Relaxed surfaces of SSc4Se3 (P-3m1)

Miller indices refer to the conventional cell with roughly a = 3.8 Å, c = 12.8 Å. A slab's termination, or an adsorbate's site, needn't be the most stable one. Unless it was free, the lattice is the bulk crystal's, which may come from another functional.

A (10-10) slab (4 S, 16 Sc and 12 Se atoms), relaxed in r2SCAN:
32
Lattice="3.7691 0 0 0 12.766 0 0 0 29.0444" pbc="T T F"
Se 1.885 9.723 7.566
Sc 0 8.129 8.717
Sc 0 11.283 8.823
Se 1.885 6.279 9.325
S 1.885 0.081 9.607
Sc 0 5.042 10.769
Sc 0 1.266 10.854
Se 0 9.639 10.873
Se 1.885 3.169 11.63
Sc 1.885 7.826 11.688
Sc 1.885 11.41 11.877
Se 0 6.46 12.941
S 0 12.746 12.971
Sc 1.885 1.418 13.942
Sc 1.885 4.827 13.858
Se 1.885 9.596 14.029
Se 0 3.17 15.016
Sc 0 11.348 15.102
Sc 0 7.939 15.186
S 1.885 0.021 16.074
Se 1.885 6.306 16.104
Sc 0 1.356 17.168
Sc 0 4.94 17.357
Se 0 9.597 17.414
Se 1.885 3.127 18.171
Sc 1.885 11.5 18.19
Sc 1.885 7.724 18.276
S 0 12.685 19.437
Se 0 6.487 19.719
Sc 1.885 1.483 20.221
Sc 1.885 4.637 20.327
Se 0 3.043 21.478

A (10-11) slab (4 S, 16 Sc and 12 Se atoms), relaxed in r2SCAN with the first 15 atoms held:
32
Lattice="3.7691 0 0 1.8845 13.1767 0 0 0 28.6629" pbc="T T F"
Se 3.769 0.874 11.726
S 3.769 10.751 12.005
Se 1.885 7.451 12.284
Sc 3.769 5.519 12.913
Sc 1.885 11.806 13.398
Se 1.885 3.758 13.586
Sc 3.769 8.887 13.775
Sc 3.769 1.998 14.259
Se 1.885 0.065 14.888
S 1.885 9.942 15.167
Se 3.769 6.643 15.447
Sc 1.885 4.71 16.076
Sc 3.769 10.997 16.56
Se 3.769 2.95 16.749
Sc 1.885 8.079 16.937
Sc 3.769 10.398 7.911
S 1.885 11.765 8.807
Se 3.769 8.078 9.05
Sc 1.885 6.292 9.966
Se 3.769 4.435 10.185
Sc 3.769 12.555 10.311
Sc 1.885 9.67 10.507
Sc 1.885 2.866 11.191
Sc 1.885 1.241 17.512
Se 1.885 12.492 17.932
S 3.769 9.1 18.37
Se 1.885 5.755 18.616
Sc 3.769 3.925 19.113
Sc 1.885 10.406 19.526
Se 1.885 2.249 20.173
Sc 3.769 0.296 20.37
Se 3.769 11.652 21.112

A (01-11) slab (4 S, 16 Sc and 12 Se atoms), relaxed in r2SCAN with the first 15 atoms held:
32
Lattice="3.7691 0 0 -1.8845 13.1767 0 0 0 28.737" pbc="T T F"
Sc 0 5.772 11.8
S 1.885 0.809 11.946
Sc 1.885 9.022 12.092
Sc 0 2.403 12.661
Se 1.885 4.378 13.279
Se 0 7.801 13.527
Se 1.885 11.225 13.775
Sc 1.885 0.023 14.393
Sc 1.885 6.58 14.962
S 0 1.617 15.108
Sc 0 9.831 15.254
Sc 1.885 3.211 15.824
Se 0 5.186 16.442
Se 1.885 8.61 16.689
Se 0 12.033 16.937
Se 1.885 9.753 7.545
Sc 0 11.589 8.362
S 0 0.153 8.716
Sc 0 8.479 9.06
Sc 1.885 1.703 9.664
Se 0 3.55 10.141
Se 1.885 6.946 10.218
Se 0 10.48 10.749
Sc 1.885 12.424 11.241
Sc 0 0.861 17.451
S 1.885 2.311 18.368
Sc 0 7.448 18.351
Sc 1.885 10.545 18.388
Sc 0 3.986 18.743
Se 1.885 5.778 19.704
Se 0 9.801 20.084
Sc 1.885 8.105 20.832

A (10-12) slab (4 S, 16 Sc and 12 Se atoms), relaxed in r2SCAN:
32
Lattice="3.7691 0 0 0 14.3384 0 0 0 26.8008" pbc="T T F"
Sc 0 8.889 7.852
Se 0 6.404 8.518
Se 0 2.588 8.71
Sc 1.885 4.459 9.007
S 1.885 9.958 9.048
Sc 1.885 0.807 9.46
Se 0 13.23 9.473
Sc 1.885 7.621 10.304
Sc 0 10.64 10.625
Sc 0 3.11 11.505
Se 1.885 5.113 11.539
S 0 8.373 11.94
Se 1.885 1.265 12.017
Sc 0 13.694 12.107
Se 1.885 11.699 12.427
Sc 0 6.164 13.288
Sc 1.885 9.138 13.513
Se 0 3.602 14.373
Sc 1.885 1.608 14.694
Se 0 14.037 14.784
S 1.885 6.928 14.86
Se 0 10.188 15.261
Sc 1.885 12.191 15.296
Sc 1.885 4.662 16.176
Sc 0 7.681 16.497
Sc 0 0.156 17.34
Se 1.885 2.072 17.328
S 0 5.343 17.753
Sc 0 10.842 17.793
Se 1.885 12.714 18.091
Se 1.885 8.898 18.282
Sc 1.885 6.412 18.949
